Relaxed point defects in Ga4SiO8 (C2/m)

Each is one defect in a periodic cell, named by the atoms that it adds and removes. Nearby atoms may have rearranged, and its site needn't be the most stable one. Unless it was free, the lattice is the bulk crystal's, which may come from another functional.

Ti in place of one Si atom (Ga24O48Si5Ti), loosely relaxed in r2SCAN:
78
Lattice="-6.1469 7.3551 0.0017 5.4971 2.9421 -7.5148 -6.7968 0 -7.5115" pbc="T T T"
Ti -1.307 2.949 -15.023
O -2.4 4.554 -14.501
O -0.522 2.941 -13.335
Ga -3.311 7.35 -12.963
Ga -3.306 4.436 -12.907
O -4.371 5.893 -12.763
O -4.364 8.817 -12.794
Ga -0.088 4.443 -12.285
Ga -6.264 5.878 -12.337
Ga -6.237 8.798 -12.278
O -2.062 7.337 -11.565
O -2.043 4.417 -11.533
O -8.203 8.821 -11.523
O -6.037 4.406 -10.993
O -6.043 7.342 -10.965
O 0.119 2.943 -10.929
Ga -1.824 2.944 -10.179
Ga -1.842 5.88 -10.179
Ga -8.004 7.356 -10.175
O -3.727 2.957 -9.78
O -3.735 5.882 -9.734
O -9.906 7.354 -9.715
O -3.733 8.817 -9.744
Ga -4.787 1.495 -9.623
Ga 1.382 2.944 -9.562
Ga -4.791 4.415 -9.593
Ga -4.786 7.351 -9.58
O -7.529 2.953 -9.083
O -1.378 4.408 -9.055
O -7.53 5.89 -9.067
O -1.387 7.341 -9.072
O -7.532 8.824 -9.055
O -5.698 1.614 -8.038
O 0.411 2.936 -8.004
O -5.744 4.445 -8.021
O 0.407 5.854 -8.009
O -5.741 7.36 -8.013
Si -0.649 1.472 -7.512
Si -6.795 2.994 -7.518
Si -0.646 4.398 -7.507
Si -6.798 5.901 -7.517
Si -0.647 7.311 -7.508
O -1.703 2.935 -7.009
O -7.851 4.44 -7.016
O -1.699 5.851 -7.002
O -7.855 7.36 -7.02
O -1.749 8.683 -6.985
O 0.087 1.47 -5.968
O -6.062 2.954 -5.953
O 0.086 4.405 -5.956
O -6.068 5.887 -5.968
O 0.082 7.343 -5.94
Ga -8.827 7.351 -5.462
Ga -2.66 2.944 -5.444
Ga -2.654 5.879 -5.432
Ga -2.659 8.8 -5.398
O -3.713 1.477 -5.283
O 2.459 2.941 -5.309
O -3.711 4.413 -5.293
O -3.719 7.338 -5.244
Ga 0.557 2.939 -4.848
Ga -5.602 4.415 -4.843
Ga -5.621 7.351 -4.843
O -1.403 2.953 -4.058
O -7.564 7.353 -4.095
O -1.409 5.889 -4.031
O 0.757 1.474 -3.499
O -5.383 2.958 -3.458
O -5.403 5.878 -3.49
Ga -1.207 1.497 -2.747
Ga -1.184 4.418 -2.687
Ga -7.357 5.852 -2.739
O -3.075 4.403 -2.263
O -3.08 1.479 -2.23
Ga -4.133 2.945 -2.06
Ga -4.143 5.859 -2.109
O -6.923 7.352 -1.689
O -5.048 5.738 -0.519

Ti in place of one Si atom (Ga24O48Si5Ti, charge +2), loosely relaxed in r2SCAN:
78
Lattice="-6.1469 7.3551 0.0017 5.4971 2.9421 -7.5148 -6.7968 0 -7.5115" pbc="T T T"
O -2.327 4.62 -14.523
O -0.525 2.948 -13.329
Ga -3.298 4.474 -12.959
Ga -3.321 7.364 -12.97
O -4.391 5.914 -12.806
O -4.35 8.847 -12.823
Ga -6.277 5.898 -12.37
Ga -6.196 8.805 -12.259
O -2.025 4.424 -11.576
O -2.044 7.312 -11.59
O -8.184 8.84 -11.562
O -6.039 4.414 -11.013
O -6.054 7.339 -10.996
O 0.138 2.954 -10.939
Ga -1.794 2.942 -10.198
Ga -1.851 5.838 -10.211
Ga -7.98 7.364 -10.194
Ga -1.908 8.699 -10.233
O -3.792 8.771 -9.909
O -3.701 2.98 -9.82
O -9.877 7.352 -9.785
Ga -4.715 1.505 -9.708
O -3.73 5.875 -9.739
Ga 1.395 2.919 -9.553
Ga -4.796 4.416 -9.605
Ga -4.818 7.314 -9.582
O -7.498 2.963 -9.11
O -1.329 4.4 -9.086
O -7.524 5.915 -9.062
O -1.366 7.294 -9.092
O -7.524 8.82 -9.065
O -2.125 9.642 -8.174
O -5.676 1.568 -8.14
O 0.425 2.907 -7.995
O -5.747 4.463 -8.025
O 0.468 5.857 -8.032
O -5.738 7.366 -7.994
Si -0.558 7.209 -7.589
Ti -6.615 0.108 -7.48
Si -6.814 3.066 -7.505
Si -0.645 4.363 -7.525
Si -6.8 5.927 -7.505
Si -6.798 8.82 -7.508
O -1.784 8.691 -7.069
O -1.702 2.946 -7.034
O -7.843 4.455 -7.014
O -1.673 5.839 -7.047
O -7.857 7.374 -6.976
O -5.977 2.958 -5.992
O 0.096 4.424 -5.988
O 0.008 7.403 -5.986
O 0.051 1.471 -5.929
O -6.1 5.91 -5.928
Ga -2.701 2.985 -5.504
Ga -2.623 5.9 -5.47
Ga -8.773 7.368 -5.376
Ga -2.692 8.843 -5.352
O 2.458 2.979 -5.347
O -3.717 4.466 -5.286
O -3.704 7.357 -5.273
O -3.673 1.483 -5.213
Ga 0.556 2.976 -4.884
Ga -5.604 4.425 -4.847
Ga -5.588 7.357 -4.824
Ga -5.562 1.529 -4.75
O -1.419 3.023 -4.117
O -1.39 5.909 -4.06
O -7.561 7.365 -3.862
O 0.718 1.471 -3.472
O -5.352 2.971 -3.464
O -5.455 5.924 -3.424
Ga -1.243 1.651 -2.856
Ga -1.155 4.468 -2.707
O -3.041 4.396 -2.267
O -3.008 1.441 -2.145
Ga -4.081 2.922 -2.09
Ga -4.093 5.855 -2.145
O -5.08 5.793 -0.585

Ti in place of one Si atom (Ga24O48Si5Ti, charge -2), loosely relaxed in r2SCAN:
78
Lattice="-6.1469 7.3551 0.0017 5.4971 2.9421 -7.5148 -6.7968 0 -7.5115" pbc="T T T"
O -2.354 4.608 -14.522
O -0.396 2.973 -13.413
Ga -3.264 4.414 -12.98
Ga -3.304 7.353 -12.938
O -4.341 5.875 -12.778
O -4.349 8.826 -12.807
Ga -0.102 4.457 -12.301
Ga -6.223 5.837 -12.331
Ga -6.235 8.814 -12.344
O -8.115 8.872 -11.594
O -2.054 4.405 -11.539
O -2.104 7.352 -11.518
O 0.131 2.967 -10.954
O -6.011 4.392 -10.977
O -5.995 7.345 -10.971
Ga -1.867 2.924 -10.195
Ga -1.865 5.857 -10.174
Ga -7.88 7.369 -10.237
Ga -1.874 8.804 -10.19
O -9.718 7.37 -10.082
O -3.757 2.844 -9.78
O -3.761 5.822 -9.717
O -3.773 8.823 -9.746
Ga 1.378 2.982 -9.579
Ga -4.793 4.315 -9.555
Ga -4.766 7.323 -9.56
Ga -4.826 1.293 -9.52
O -7.588 3.024 -9.063
O -7.491 5.92 -9.068
O -7.474 8.832 -9.071
O -1.416 4.376 -9.049
O -1.464 7.299 -9.046
O -5.66 1.891 -7.981
O 0.42 2.941 -8.005
O -5.748 4.501 -7.984
O 0.37 5.804 -8.007
O -5.725 7.369 -7.99
O 0.46 8.446 -7.986
Ti -12.666 7.377 -7.689
Si -0.637 1.479 -7.509
Si -6.822 3.043 -7.479
Si -0.643 4.379 -7.506
Si -6.788 5.923 -7.505
Si -0.692 7.277 -7.469
O -1.704 2.929 -7.005
O -7.874 4.501 -7.007
O -1.716 5.803 -6.969
O -7.863 7.395 -7.022
O -1.716 8.628 -6.974
O 0.081 1.481 -5.956
O 0.112 4.372 -5.958
O -6.124 3.032 -5.869
O -6.103 5.921 -5.931
O 0.085 7.282 -5.898
Ga -8.83 7.379 -5.453
Ga -2.655 2.975 -5.429
Ga -2.653 5.904 -5.38
Ga -2.63 8.798 -5.426
O -3.707 1.514 -5.282
O 2.477 2.936 -5.313
O -3.721 4.436 -5.279
O -3.743 7.352 -5.294
Ga 0.576 2.936 -4.81
Ga -5.61 4.457 -4.78
Ga -5.636 7.375 -4.793
O -1.334 5.845 -4.066
O -7.597 7.381 -4.067
O -1.421 2.98 -4.04
O 0.715 1.495 -3.474
O -5.449 5.894 -3.457
O -5.406 2.972 -3.434
Ga -1.23 1.53 -2.694
Ga -1.245 4.462 -2.668
O -3.137 4.541 -2.268
O -3.13 1.556 -2.246
Ga -4.151 3.058 -2.038
Ga -4.186 6.102 -1.996
O -7.09 7.377 -1.609

Ti in place of one Si atom (Ga24O48Si5Ti, charge -1, atomic moments summing to 0.9 μB), loosely relaxed in r2SCAN:
78
Lattice="-6.1469 7.3551 0.0017 5.4971 2.9421 -7.5148 -6.7968 0 -7.5115" pbc="T T T"
O -2.409 4.673 -14.508
O -0.475 2.95 -13.315
Ga -3.302 7.352 -12.961
Ga -3.281 4.441 -12.944
O -4.353 8.817 -12.776
O -4.356 5.896 -12.724
Ga -6.249 5.876 -12.328
Ga -6.237 8.803 -12.291
O -2.062 7.353 -11.559
O -2.04 4.425 -11.536
O -8.201 8.825 -11.524
O -6.033 4.419 -10.989
O -6.048 7.353 -10.954
O 0.121 2.947 -10.912
Ga -1.819 2.95 -10.191
Ga -1.845 5.879 -10.187
Ga -8.013 7.369 -10.176
O -3.725 2.968 -9.812
O -3.737 5.888 -9.724
O -9.912 7.365 -9.695
O -3.74 8.821 -9.74
Ga -4.796 1.51 -9.592
Ga 1.387 2.953 -9.558
Ga -4.79 4.418 -9.587
Ga -4.788 7.357 -9.58
O -7.534 2.995 -9.093
O -1.39 4.405 -9.052
O -7.538 5.912 -9.064
O -1.389 7.319 -9.083
O -7.541 8.835 -9.049
O -5.675 1.734 -8.03
O 0.408 2.939 -8.001
O -5.746 4.488 -8.019
O 0.404 5.829 -8.004
O -5.744 7.376 -8.012
Ti -6.79 0.008 -7.509
Si -0.651 1.48 -7.508
Si -6.793 3.01 -7.511
Si -0.647 4.397 -7.503
Si -6.797 5.92 -7.512
Si -0.648 7.303 -7.502
O -1.701 2.938 -7.002
O -7.845 4.483 -7.011
O -1.696 5.83 -6.994
O -7.855 7.378 -7.014
O -1.761 8.582 -6.984
O 0.095 1.482 -5.966
O -6.057 5.913 -5.962
O -6.05 2.997 -5.931
O 0.092 4.402 -5.949
O 0.098 7.318 -5.922
Ga -8.832 7.36 -5.457
Ga -2.655 2.96 -5.431
Ga -2.653 5.899 -5.426
Ga -2.644 8.803 -5.424
O -3.702 1.495 -5.269
O 2.472 2.949 -5.323
O -3.707 4.429 -5.29
O -3.721 7.349 -5.21
Ga -5.585 1.512 -4.783
Ga 0.572 2.945 -4.839
Ga -5.6 4.44 -4.826
Ga -5.625 7.369 -4.824
O -1.393 2.961 -4.059
O -7.566 7.367 -4.101
O -1.409 5.897 -4.025
O 0.761 1.49 -3.49
O -5.381 2.962 -3.456
O -5.401 5.893 -3.48
Ga -1.205 1.512 -2.724
Ga -1.191 4.437 -2.687
Ga -7.354 5.86 -2.717
O -3.085 4.416 -2.292
O -3.089 1.495 -2.235
Ga -4.139 2.962 -2.054
Ga -4.158 5.872 -2.073
O -6.967 7.365 -1.699
O -5.029 5.64 -0.508
